Relaxed structures from a DFT study of N2 on S's site in free-standing monolayer 2H-MoS2

They can include metastable forms and reference structures, such as a clean host or a free molecule. Learned potentials proposed many of the starting structures, and made any amorphous part.

A slab (Mo36N2S71, charge +1, net moment 1 μB), relaxed in HSE06:
109
Lattice="18.902 0 0 -9.451 16.3696 0 0 0 19" pbc="T T F"
S 3.163 1.845 7.197
S 6.307 1.825 7.232
S 9.458 1.821 7.243
S 1.579 4.542 7.246
S 4.728 4.552 7.247
S 7.88 4.55 7.242
S 6.302 7.276 7.247
S 9.452 7.275 7.246
S -4.723 9.997 7.243
S -1.57 9.99 7.25
S 7.876 10.002 7.247
S 11.025 9.999 7.242
S -6.303 12.723 7.233
S -3.146 12.725 7.233
S 0.009 12.727 7.243
S 9.448 12.727 7.247
S -7.893 15.436 7.197
S -4.726 15.461 7.224
S -1.567 15.46 7.233
S 1.589 15.462 7.25
S 7.882 15.459 7.246
S -0.023 1.832 7.339
S 12.615 1.823 7.268
S 15.796 1.85 7.336
S -1.58 4.493 7.336
S 11.031 4.548 7.252
S 14.183 4.543 7.279
S 0 7.248 7.274
S -3.147 7.261 7.268
S 3.152 7.273 7.252
S 12.603 7.27 7.252
S 1.58 9.994 7.252
S 4.729 10.002 7.25
S 3.161 12.733 7.252
S 6.304 12.731 7.252
S 4.749 15.474 7.274
Mo 3.128 0.013 8.754
Mo 6.301 0.003 8.774
Mo 9.454 -0.001 8.789
Mo 12.606 0 8.811
Mo 15.77 0.013 8.835
Mo 1.629 2.703 8.752
Mo 4.728 2.724 8.787
Mo 7.877 2.729 8.787
Mo 11.023 2.73 8.801
Mo 14.165 2.734 8.841
Mo -0.002 5.435 8.835
Mo 3.157 5.455 8.8
Mo 6.305 5.456 8.793
Mo 9.451 5.457 8.795
Mo 12.597 5.459 8.811
Mo 15.741 5.463 8.841
Mo -4.728 8.186 8.801
Mo -1.573 8.18 8.811
Mo 1.581 8.177 8.806
Mo 4.729 8.182 8.799
Mo 7.877 8.184 8.795
Mo 11.026 8.185 8.795
Mo -6.301 10.912 8.787
Mo -3.148 10.911 8.789
Mo 0.003 10.909 8.795
Mo 3.155 10.91 8.798
Mo 6.305 10.912 8.799
Mo 9.454 10.909 8.793
Mo -7.871 13.642 8.787
Mo -4.727 13.639 8.774
Mo -1.574 13.64 8.782
Mo 1.58 13.64 8.795
Mo 4.735 13.64 8.806
Mo 7.88 13.636 8.8
Mo -9.402 16.335 8.752
Mo -1.565 2.722 8.962
S 3.137 1.797 10.328
S 6.303 1.811 10.331
S 9.444 1.815 10.34
S 1.596 4.501 10.335
S 4.736 4.542 10.34
S 7.877 4.544 10.341
S 6.306 7.273 10.344
S 9.45 7.276 10.343
S -4.726 10.012 10.34
S -1.574 10.01 10.346
S 1.578 10.004 10.346
S 4.729 10.001 10.347
S 7.881 10.001 10.344
S 11.03 10.005 10.341
S -6.293 12.734 10.331
S -3.153 12.738 10.328
S -0.002 12.733 10.337
S 3.152 12.729 10.346
S 9.461 12.725 10.34
S -7.864 15.483 10.328
S -4.74 15.468 10.307
S -1.581 15.459 10.328
S 1.57 15.456 10.346
S 7.926 15.465 10.335
S 12.573 1.814 10.364
S 15.672 1.8 10.414
S 11.015 4.549 10.351
S -1.599 4.626 10.414
S 14.151 4.562 10.382
S -3.16 7.302 10.364
S 0.01 7.277 10.363
S 3.159 7.272 10.352
S 12.594 7.284 10.351
S 6.307 12.726 10.352
S 4.729 15.451 10.363
N -0.499 2.107 10.784
N -0.145 1.903 11.803

A slab (Mo36N2S71, net moment 2 μB), relaxed in HSE06:
109
Lattice="18.902 0 0 -9.451 16.3696 0 0 0 19" pbc="T T F"
S 0.001 1.819 7.481
S 3.156 1.822 7.519
S 6.301 1.82 7.546
S 12.601 1.82 7.544
S 15.746 1.822 7.518
S 4.727 4.548 7.543
S 14.175 4.548 7.542
S -1.58 4.551 7.518
S 1.581 4.55 7.519
S -3.152 7.275 7.545
S 0 7.278 7.539
S 3.152 7.275 7.546
S -1.576 10.004 7.548
S 1.576 10.004 7.548
S -6.302 12.731 7.546
S -3.15 12.731 7.548
S 0 12.732 7.549
S 3.151 12.731 7.548
S 6.303 12.731 7.545
S 9.452 12.73 7.543
S -7.875 15.454 7.52
S -4.723 15.459 7.539
S -1.574 15.46 7.548
S 1.575 15.46 7.548
S 4.724 15.459 7.538
S 7.876 15.454 7.519
S 9.451 1.82 7.55
S 7.877 4.548 7.551
S 11.026 4.548 7.55
S 6.302 7.275 7.551
S 9.451 7.275 7.553
S 12.601 7.276 7.55
S -4.726 10.003 7.551
S 4.727 10.003 7.551
S 7.877 10.003 7.551
S 11.026 10.003 7.551
Mo 0 0.015 9.042
Mo -1.562 2.721 9.04
Mo 1.562 2.72 9.042
Mo 3.142 0.006 9.074
Mo 6.297 0.001 9.092
Mo 9.451 0 9.096
Mo 12.605 0.001 9.091
Mo 15.761 0.005 9.073
Mo 4.717 2.728 9.086
Mo 7.874 2.728 9.097
Mo 11.029 2.728 9.096
Mo 14.186 2.728 9.085
Mo -3.145 5.449 9.085
Mo 0 5.446 9.073
Mo 3.146 5.449 9.086
Mo 6.299 5.455 9.096
Mo 9.451 5.456 9.099
Mo 12.604 5.455 9.096
Mo -4.724 8.183 9.097
Mo -1.574 8.181 9.091
Mo 1.575 8.181 9.092
Mo 4.725 8.182 9.097
Mo 7.876 8.185 9.1
Mo 11.027 8.185 9.1
Mo -6.302 10.915 9.097
Mo -3.15 10.913 9.097
Mo 0 10.912 9.096
Mo 3.151 10.913 9.097
Mo 6.302 10.915 9.097
Mo 9.451 10.916 9.097
Mo -7.879 13.649 9.086
Mo -4.728 13.644 9.092
Mo -1.576 13.642 9.096
Mo 1.577 13.642 9.096
Mo 4.729 13.644 9.091
Mo 7.88 13.649 9.086
N 0.001 1.819 10.321
S 3.118 1.821 10.619
S 6.291 1.82 10.639
S 9.452 1.819 10.644
S 12.612 1.82 10.638
S 15.785 1.821 10.617
S -1.561 4.518 10.617
S 1.561 4.518 10.618
S 4.718 4.542 10.638
S 7.873 4.546 10.646
S 11.03 4.546 10.645
S 14.185 4.542 10.637
S -3.145 7.265 10.639
S 0 7.26 10.632
S 3.146 7.266 10.639
S 6.299 7.273 10.646
S 9.451 7.275 10.647
S 12.604 7.273 10.645
S -4.725 10.003 10.644
S -1.574 9.999 10.642
S 1.575 9.999 10.642
S 4.726 10.003 10.644
S 7.877 10.007 10.646
S 11.026 10.007 10.646
S -6.306 12.741 10.639
S -3.154 12.734 10.642
S 0.001 12.732 10.643
S 3.155 12.734 10.642
S 6.307 12.741 10.639
S 9.451 12.742 10.638
S -7.894 15.488 10.618
S -4.739 15.468 10.633
S -1.579 15.462 10.642
S 1.58 15.462 10.642
S 4.739 15.468 10.632
S 7.894 15.487 10.618
N -0.003 1.82 11.519

A slab (Mo36N2S71), relaxed in HSE06:
109
Lattice="18.902 0 0 -9.451 16.3696 0 0 0 19" pbc="T T F"
S 3.189 1.802 7.402
S 6.317 1.814 7.447
S 1.579 4.588 7.403
S 4.735 4.552 7.44
S 3.155 7.291 7.447
S -0.001 1.817 7.466
S 9.46 1.818 7.461
S 12.607 1.82 7.468
S 15.757 1.823 7.468
S -1.585 4.534 7.47
S 7.886 4.549 7.455
S 11.034 4.549 7.467
S 14.181 4.549 7.475
S -3.151 7.27 7.478
S -0.007 7.277 7.463
S 6.308 7.283 7.455
S 9.458 7.279 7.466
S 12.606 7.277 7.475
S -4.725 10.003 7.478
S -1.577 10.003 7.472
S 1.575 10.008 7.463
S 4.729 10.011 7.461
S 7.882 10.009 7.468
S 11.03 10.006 7.475
S -6.305 12.734 7.478
S -3.151 12.729 7.472
S 0.001 12.732 7.468
S 3.154 12.735 7.466
S 6.305 12.735 7.468
S 9.455 12.735 7.476
S -7.892 15.456 7.466
S -4.726 15.453 7.463
S -1.571 15.457 7.462
S 1.58 15.46 7.466
S 4.732 15.463 7.469
S 7.882 15.461 7.467
Mo 1.626 2.753 8.897
Mo 0 0.003 9.014
Mo 3.14 0.002 8.998
Mo 6.303 0.003 9.004
Mo 9.454 0 9.01
Mo 12.605 0.001 9.015
Mo 15.759 0.004 9.016
Mo -1.571 2.723 9.019
Mo 4.733 2.725 8.981
Mo 7.88 2.729 9.002
Mo 11.029 2.729 9.013
Mo 14.178 2.729 9.02
Mo -3.145 5.449 9.028
Mo -0.003 5.446 9
Mo 3.152 5.464 8.98
Mo 6.305 5.458 8.995
Mo 9.454 5.458 9.01
Mo 12.604 5.457 9.021
Mo -4.723 8.183 9.025
Mo -1.573 8.184 9.019
Mo 1.579 8.184 9.004
Mo 4.728 8.187 9.002
Mo 7.879 8.187 9.011
Mo 11.029 8.186 9.021
Mo -6.3 10.915 9.025
Mo -3.149 10.914 9.023
Mo 0.002 10.913 9.015
Mo 3.152 10.915 9.011
Mo 6.303 10.915 9.014
Mo 9.453 10.915 9.022
Mo -7.879 13.65 9.028
Mo -4.725 13.643 9.018
Mo -1.574 13.642 9.015
Mo 1.578 13.642 9.014
Mo 4.729 13.643 9.015
Mo 7.877 13.642 9.019
N -0.209 1.724 10.472
S 3.125 1.836 10.515
S 6.296 1.825 10.545
S 1.58 4.514 10.514
S 4.722 4.545 10.529
S 3.154 7.267 10.545
S 9.45 1.82 10.556
S 12.6 1.818 10.564
S 15.749 1.823 10.566
S -1.556 4.538 10.567
S 7.872 4.547 10.55
S 11.024 4.546 10.563
S 14.176 4.545 10.572
S -3.145 7.273 10.571
S 0.009 7.264 10.553
S 6.299 7.271 10.55
S 9.449 7.274 10.561
S 12.601 7.275 10.571
S -4.723 10.005 10.572
S -1.57 10.003 10.567
S 1.579 9.999 10.557
S 4.726 10.001 10.557
S 7.875 10.002 10.563
S 11.026 10.004 10.571
S -6.299 12.738 10.571
S -3.148 12.736 10.567
S 0.003 12.733 10.562
S 3.152 12.732 10.561
S 6.3 12.731 10.564
S 9.449 12.733 10.572
S -7.874 15.484 10.566
S -4.731 15.473 10.552
S -1.576 15.465 10.557
S 1.576 15.461 10.561
S 4.731 15.463 10.563
S 7.881 15.457 10.564
N -0.036 1.794 11.598

A slab (Mo36N2S71, charge -1, net moment 1 μB), relaxed in r2SCAN+rVV10:
109
Lattice="19.0338 0 0 -9.5169 16.4837 0 0 0 19" pbc="T T F"
S -0.007 1.828 7.446
S 3.198 1.823 7.462
S 6.352 1.829 7.508
S 9.519 1.829 7.52
S 12.688 1.829 7.515
S 15.843 1.824 7.472
S -1.588 4.582 7.483
S 1.593 4.606 7.461
S 4.763 4.581 7.5
S 7.935 4.578 7.517
S 11.106 4.577 7.521
S 14.28 4.575 7.512
S -3.17 7.326 7.514
S 0 7.33 7.505
S 3.175 7.333 7.508
S 6.347 7.329 7.517
S 9.52 7.327 7.523
S 12.693 7.325 7.522
S -4.757 10.074 7.523
S -1.587 10.075 7.521
S 1.585 10.076 7.518
S 4.758 10.075 7.52
S 7.931 10.075 7.52
S 11.105 10.075 7.522
S -6.343 12.822 7.514
S -3.171 12.819 7.521
S -0.002 12.819 7.522
S 3.167 12.817 7.518
S 6.342 12.819 7.515
S 9.516 12.824 7.511
S -7.928 15.564 7.483
S -4.756 15.565 7.506
S -1.585 15.565 7.518
S 1.581 15.564 7.518
S 4.747 15.561 7.504
S 7.915 15.553 7.47
Mo 3.167 0.014 9.042
Mo 18.997 0.008 9.003
Mo 4.752 2.745 9.048
Mo 17.441 2.714 9.007
Mo 1.596 2.757 8.959
Mo 0.011 5.483 9.042
Mo 3.167 5.49 9.049
Mo 6.346 16.482 9.042
Mo 6.342 -0.001 9.067
Mo 7.93 2.745 9.071
Mo 11.106 2.744 9.075
Mo 14.287 2.737 9.062
Mo -3.161 5.487 9.059
Mo 6.344 5.494 9.066
Mo 9.519 5.493 9.076
Mo 12.695 5.49 9.073
Mo -4.753 8.239 9.076
Mo -1.583 8.239 9.07
Mo 1.585 8.24 9.067
Mo 4.757 8.241 9.071
Mo 7.931 8.243 9.076
Mo 11.106 8.243 9.078
Mo -6.344 10.994 9.076
Mo -3.171 10.989 9.078
Mo 0 10.988 9.077
Mo 3.17 10.988 9.075
Mo 6.345 10.992 9.074
Mo 9.516 10.995 9.073
Mo -7.932 13.748 9.057
Mo -4.759 13.74 9.07
Mo -1.587 13.736 9.077
Mo 1.584 13.735 9.076
Mo 4.756 13.736 9.068
Mo 7.928 13.75 9.062
Mo -0.001 16.481 9.075
Mo 3.171 16.48 9.068
N 0.01 1.827 10.383
S 6.329 1.833 10.619
S 9.516 1.831 10.629
S 12.701 1.828 10.624
S 15.898 1.82 10.607
S 3.124 1.85 10.583
S -1.567 4.532 10.59
S 1.576 4.528 10.585
S 4.747 4.571 10.608
S 7.926 4.577 10.626
S 11.109 4.575 10.63
S 14.293 4.569 10.619
S -3.162 7.313 10.625
S 0.004 7.303 10.613
S 3.166 7.312 10.619
S 6.341 7.322 10.626
S 9.518 7.326 10.631
S 12.695 7.322 10.631
S -4.758 10.073 10.632
S -1.585 10.067 10.631
S 1.585 10.066 10.629
S 4.758 10.072 10.629
S 7.931 10.079 10.63
S 11.103 10.079 10.63
S -6.351 12.835 10.625
S -3.177 12.824 10.631
S -0.001 12.82 10.632
S 3.173 12.821 10.63
S 6.348 12.832 10.624
S 9.518 12.839 10.618
S -7.965 15.606 10.588
S -4.777 15.582 10.614
S -1.592 15.57 10.629
S 1.588 15.568 10.63
S 4.77 15.573 10.615
S 7.94 15.603 10.608
N -0.016 1.827 11.554

A slab (Mo36N2S71, charge -1, net moment 1 μB), relaxed in r2SCAN+rVV10:
109
Lattice="19.0338 0 0 -9.5169 16.4837 0 0 0 19" pbc="T T F"
S 3.199 1.832 7.231
S -7.918 15.544 7.231
S -0.033 1.85 7.301
S 6.354 1.831 7.299
S 9.525 1.831 7.322
S 12.706 1.834 7.341
S 1.578 4.616 7.263
S 4.762 4.581 7.297
S 7.937 4.577 7.316
S 11.112 4.576 7.334
S -3.167 7.309 7.341
S -0.007 7.322 7.322
S 3.173 7.336 7.302
S 6.346 7.326 7.312
S 9.521 7.323 7.323
S 12.695 7.319 7.334
S -4.754 10.066 7.322
S -1.584 10.067 7.323
S 1.585 10.074 7.315
S 4.757 10.073 7.313
S 7.931 10.071 7.312
S 11.107 10.068 7.316
S -6.34 12.812 7.299
S -3.164 12.812 7.308
S 0.004 12.818 7.316
S 3.171 12.821 7.315
S 6.335 12.814 7.303
S 9.516 12.816 7.297
S -4.743 15.558 7.281
S -1.575 15.564 7.308
S 1.592 15.569 7.323
S 4.758 15.575 7.322
S 7.894 15.556 7.263
S 15.903 1.856 7.382
S -1.587 4.53 7.382
S 14.284 4.573 7.351
Mo 1.612 2.743 8.739
Mo -9.5 16.462 8.739
Mo 3.166 0.003 8.806
Mo 4.749 2.738 8.839
Mo 3.171 5.496 8.842
Mo -7.928 13.749 8.839
Mo 7.928 13.736 8.842
Mo 7.928 2.743 8.868
Mo 11.103 2.743 8.887
Mo 14.274 2.753 8.914
Mo 0.011 5.491 8.874
Mo 6.343 5.491 8.862
Mo 9.516 5.493 8.88
Mo 12.692 5.492 8.897
Mo 15.855 5.492 8.914
Mo -4.755 8.243 8.887
Mo -1.581 8.242 8.885
Mo 1.588 8.242 8.868
Mo 4.757 8.241 8.866
Mo 7.93 8.242 8.871
Mo 11.104 8.243 8.88
Mo -6.343 10.993 8.868
Mo -3.169 10.989 8.874
Mo 0.002 10.989 8.874
Mo 3.172 10.989 8.87
Mo 6.344 10.99 8.866
Mo 9.519 10.992 8.862
Mo -4.756 13.736 8.85
Mo -1.584 13.735 8.867
Mo 1.587 13.734 8.874
Mo 4.759 13.734 8.868
Mo -3.172 16.481 8.85
Mo 0.001 16.48 8.874
Mo 3.174 16.478 8.885
Mo 6.353 16.475 8.874
Mo -1.518 2.708 9.008
S 3.101 1.818 10.368
S 6.322 1.826 10.409
S 9.506 1.826 10.431
S 12.678 1.821 10.449
S 1.595 4.515 10.378
S 4.745 4.565 10.4
S 7.92 4.573 10.425
S 11.095 4.576 10.443
S -3.169 7.34 10.449
S 0.014 7.322 10.431
S 3.171 7.314 10.417
S 6.34 7.321 10.421
S 9.512 7.328 10.432
S 12.687 7.333 10.443
S -4.76 10.084 10.432
S -1.583 10.079 10.434
S 1.59 10.071 10.426
S 4.76 10.072 10.423
S 7.933 10.079 10.421
S 11.102 10.084 10.425
S -6.352 12.842 10.409
S -3.178 12.829 10.42
S -0.002 12.821 10.427
S 3.176 12.818 10.426
S 6.354 12.827 10.417
S 9.521 12.839 10.4
S -7.956 15.635 10.368
S -4.78 15.58 10.386
S -1.597 15.568 10.42
S 1.583 15.561 10.434
S 4.769 15.557 10.431
S 7.99 15.591 10.379
S 15.83 1.802 10.471
S -1.577 4.621 10.471
S 14.27 4.581 10.467
N -0.422 2.075 10.703
N -0.128 1.905 11.769

A slab (Mo36N2S71, charge -1, net moment 1 μB), relaxed in HSE06:
109
Lattice="18.902 0 0 -9.451 16.3696 0 0 0 19" pbc="T T F"
S 12.585 1.815 7.237
S 15.718 1.814 7.171
S 14.168 4.547 7.235
S -1.568 4.584 7.206
S -3.154 7.283 7.241
S 12.595 7.273 7.249
S -4.729 10.001 7.249
S 11.021 9.998 7.249
S -6.296 12.724 7.24
S 3.136 12.719 7.246
S 6.29 12.719 7.236
S 9.446 12.724 7.235
S -7.84 15.448 7.206
S 4.703 15.447 7.22
S 7.855 15.433 7.171
S 1.557 15.454 7.246
S 0.033 1.838 7.252
S 6.274 1.822 7.286
S 9.436 1.816 7.261
S 4.712 4.539 7.299
S 7.861 4.542 7.276
S 11.014 4.543 7.253
S 0.004 7.265 7.266
S 3.14 7.251 7.286
S 6.289 7.265 7.276
S 9.441 7.269 7.261
S -1.578 10.001 7.252
S 1.568 9.992 7.263
S 4.716 9.992 7.261
S 7.866 9.995 7.253
S -3.154 12.73 7.252
S -0.01 12.726 7.254
S -4.732 15.469 7.266
S -1.588 15.46 7.262
S 3.084 1.854 7.351
S 1.572 4.472 7.351
Mo 17.295 2.722 8.673
Mo 9.43 16.345 8.671
Mo 6.298 16.367 8.739
Mo 7.871 2.722 8.82
Mo 11.023 2.722 8.798
Mo 14.179 2.716 8.769
Mo -0.014 5.453 8.815
Mo 6.295 5.453 8.833
Mo 9.447 5.452 8.81
Mo 12.597 5.451 8.791
Mo 15.747 5.457 8.773
Mo -1.582 8.183 8.799
Mo 1.566 8.182 8.819
Mo 4.718 8.184 8.82
Mo 7.871 8.183 8.81
Mo 11.022 8.182 8.8
Mo 14.173 8.182 8.795
Mo -3.156 10.91 8.798
Mo -0.007 10.91 8.804
Mo 3.142 10.91 8.804
Mo 6.294 10.914 8.798
Mo 9.444 10.912 8.791
Mo 12.597 10.911 8.795
Mo -4.731 13.636 8.799
Mo -1.581 13.636 8.804
Mo 1.567 13.637 8.796
Mo 4.717 13.637 8.78
Mo 7.867 13.649 8.768
Mo 11.024 13.637 8.773
Mo -6.311 16.359 8.815
Mo -3.158 16.362 8.819
Mo -0.007 16.364 8.804
Mo 3.143 16.364 8.78
Mo 4.726 2.737 8.857
Mo 3.159 5.453 8.857
Mo 1.487 2.678 8.981
S 12.618 1.81 10.331
S 15.813 1.802 10.291
S -1.594 4.483 10.306
S 11.033 4.54 10.347
S 14.183 4.531 10.321
S -3.156 7.261 10.339
S 12.601 7.268 10.341
S -4.732 10 10.343
S -1.585 10 10.348
S 7.873 10.013 10.347
S 11.02 10.007 10.341
S -6.316 12.734 10.338
S -3.158 12.725 10.347
S -0.004 12.729 10.349
S 3.15 12.737 10.341
S 6.302 12.75 10.331
S 9.441 12.745 10.321
S -7.941 15.476 10.305
S 1.579 15.457 10.341
S 4.738 15.467 10.31
S 7.893 15.521 10.291
S 3.192 1.777 10.409
S 6.312 1.805 10.378
S 9.458 1.811 10.354
S 7.883 4.543 10.368
S 1.561 4.604 10.41
S 4.733 4.551 10.401
S -0.021 7.274 10.358
S 3.145 7.292 10.378
S 6.301 7.283 10.368
S 9.452 7.276 10.353
S 1.566 10.008 10.357
S 4.722 10.014 10.354
S -4.737 15.442 10.358
S -1.576 15.45 10.357
N 0.471 2.093 10.792
N 0.147 1.907 11.829

A slab (Mo36N2S71, charge -1, net moment 1 μB), relaxed in HSE06:
109
Lattice="18.902 0 0 -9.451 16.3696 0 0 0 19" pbc="T T F"
S 3.179 1.817 7.171
S 6.312 1.818 7.236
S 4.729 4.55 7.235
S 1.562 4.587 7.206
S 3.149 7.286 7.24
S 6.302 7.276 7.249
S 4.724 10.004 7.249
S 7.876 10.002 7.249
S -6.295 12.723 7.236
S -3.141 12.722 7.246
S 6.291 12.727 7.24
S 9.45 12.728 7.235
S -7.86 15.437 7.171
S -4.708 15.45 7.219
S -1.562 15.457 7.246
S 7.835 15.451 7.206
S -0.039 1.841 7.252
S 9.461 1.819 7.261
S 12.622 1.825 7.286
S 7.883 4.546 7.253
S 11.036 4.545 7.275
S 14.185 4.542 7.299
S -3.145 7.254 7.286
S -0.009 7.268 7.266
S 9.456 7.273 7.26
S 12.608 7.268 7.275
S -4.721 9.995 7.261
S -1.573 9.995 7.262
S 1.573 10.004 7.252
S 11.031 9.998 7.253
S 0.005 12.729 7.253
S 3.149 12.734 7.252
S 1.583 15.463 7.262
S 4.727 15.472 7.266
S 15.813 1.857 7.351
S -1.577 4.475 7.351
Mo 3.149 0.001 8.739
Mo 1.602 2.725 8.672
Mo -9.435 16.348 8.672
Mo 4.718 2.719 8.768
Mo 7.873 2.725 8.798
Mo 11.025 2.725 8.82
Mo 0.009 5.456 8.815
Mo 3.15 5.46 8.773
Mo 6.3 5.454 8.791
Mo 9.45 5.456 8.81
Mo 12.602 5.456 8.833
Mo -4.723 8.187 8.82
Mo -1.571 8.185 8.819
Mo 1.577 8.186 8.799
Mo 4.724 8.185 8.795
Mo 7.875 8.185 8.799
Mo 11.026 8.186 8.81
Mo -6.299 10.917 8.798
Mo -3.147 10.913 8.804
Mo 0.002 10.913 8.803
Mo 3.151 10.913 8.798
Mo 6.3 10.914 8.795
Mo 9.453 10.915 8.791
Mo -4.722 13.64 8.78
Mo -1.572 13.64 8.796
Mo 1.576 13.639 8.804
Mo 4.725 13.639 8.799
Mo 7.873 13.64 8.773
Mo -7.872 13.652 8.768
Mo -3.148 16.367 8.78
Mo 0.002 16.367 8.804
Mo 3.152 16.366 8.819
Mo 6.306 16.362 8.815
Mo 14.17 2.74 8.857
Mo 15.739 5.456 8.857
Mo -1.494 2.681 8.981
S 3.084 1.805 10.291
S 6.279 1.813 10.33
S 1.589 4.485 10.305
S 4.714 4.534 10.321
S 7.864 4.543 10.346
S 3.151 7.264 10.339
S 6.296 7.271 10.341
S 1.58 10.003 10.348
S 4.727 10.003 10.343
S 7.877 10.01 10.341
S 11.024 10.016 10.346
S -3.155 12.74 10.341
S -0.001 12.732 10.349
S 3.153 12.728 10.348
S 6.311 12.737 10.339
S 9.456 12.749 10.321
S -6.307 12.753 10.33
S -7.897 15.524 10.291
S -4.743 15.47 10.309
S -1.585 15.46 10.341
S 7.936 15.479 10.306
S 9.439 1.814 10.354
S 12.584 1.808 10.378
S 15.704 1.781 10.41
S 11.014 4.546 10.367
S -1.566 4.607 10.41
S 14.164 4.555 10.401
S -3.15 7.295 10.378
S 0.016 7.277 10.358
S 9.445 7.279 10.353
S 12.596 7.287 10.367
S -4.727 10.017 10.354
S -1.571 10.011 10.357
S 4.732 15.446 10.358
S 1.57 15.453 10.357
N -0.478 2.095 10.792
N -0.155 1.909 11.829

A slab (Mo36N2S71, charge -2), relaxed in r2SCAN+rVV10:
109
Lattice="19.0338 0 0 -9.5169 16.4837 0 0 0 19" pbc="T T F"
S 0 1.806 7.217
S 3.234 1.803 7.188
S 6.365 1.825 7.249
S 12.67 1.824 7.25
S 15.801 1.803 7.189
S -1.599 4.586 7.189
S 1.6 4.585 7.19
S 4.77 4.585 7.245
S 14.266 4.584 7.246
S 0.001 7.322 7.243
S 9.518 1.828 7.261
S 7.936 4.584 7.266
S 11.099 4.584 7.266
S -3.176 7.331 7.255
S 3.178 7.331 7.254
S 6.35 7.34 7.276
S 9.518 7.342 7.285
S 12.685 7.339 7.276
S -4.762 10.081 7.283
S -1.586 10.072 7.268
S 1.588 10.072 7.268
S 4.764 10.082 7.283
S 7.935 10.094 7.301
S 11.1 10.094 7.301
S -6.356 12.841 7.297
S -3.172 12.815 7.277
S 0.001 12.812 7.269
S 3.173 12.815 7.277
S 6.358 12.841 7.299
S 9.517 12.847 7.317
S -4.756 15.555 7.262
S -1.581 15.556 7.261
S 1.582 15.556 7.261
S 4.756 15.554 7.262
S -7.996 15.613 7.353
S 7.995 15.612 7.353
Mo 1.64 2.708 8.668
Mo 17.394 2.708 8.668
Mo 3.203 0.029 8.809
Mo 15.832 0.029 8.81
Mo 4.769 2.742 8.787
Mo 7.934 2.745 8.815
Mo 11.101 2.745 8.816
Mo 14.266 2.742 8.788
Mo -3.162 5.484 8.787
Mo 0.001 5.463 8.765
Mo 3.164 5.484 8.786
Mo 6.345 5.496 8.815
Mo 9.518 5.498 8.827
Mo 12.691 5.496 8.816
Mo -4.751 8.24 8.827
Mo -1.582 8.23 8.81
Mo 1.584 8.23 8.81
Mo 4.752 8.24 8.827
Mo 7.93 8.25 8.842
Mo 11.106 8.25 8.842
Mo -6.336 10.999 8.849
Mo -3.166 10.984 8.832
Mo 0.001 10.981 8.824
Mo 3.167 10.985 8.832
Mo 6.338 10.999 8.85
Mo -4.748 13.738 8.836
Mo -1.581 13.73 8.825
Mo 1.582 13.73 8.825
Mo 4.749 13.738 8.837
Mo -3.163 16.477 8.812
Mo 0 16.478 8.817
Mo 3.164 16.478 8.812
Mo 9.517 11.007 8.864
Mo -7.93 13.74 8.871
Mo 7.932 13.74 8.873
Mo -0.002 0.216 9.009
S 3.141 1.856 10.338
S 15.894 1.856 10.339
S -1.554 4.476 10.298
S 1.556 4.477 10.297
S 4.743 4.57 10.348
S 14.292 4.57 10.348
S 0.001 7.277 10.344
S 6.34 1.831 10.362
S 9.517 1.828 10.371
S 12.695 1.831 10.363
S 7.926 4.576 10.374
S 11.109 4.576 10.374
S -3.154 7.297 10.366
S 3.155 7.297 10.366
S 6.335 7.319 10.382
S 9.518 7.325 10.391
S 12.7 7.319 10.383
S -4.745 10.066 10.391
S -1.579 10.053 10.378
S 1.58 10.053 10.378
S 4.747 10.066 10.391
S 7.924 10.078 10.406
S 11.112 10.078 10.405
S -6.325 12.829 10.408
S -3.16 12.818 10.387
S 0 12.812 10.381
S 3.161 12.818 10.388
S 6.326 12.829 10.41
S 9.518 12.842 10.428
S -7.89 15.598 10.417
S -4.749 15.585 10.375
S -1.583 15.567 10.374
S 1.584 15.567 10.374
S 4.75 15.585 10.375
S 7.889 15.599 10.421
N 0.006 1.388 10.755
N 0.007 1.757 11.812
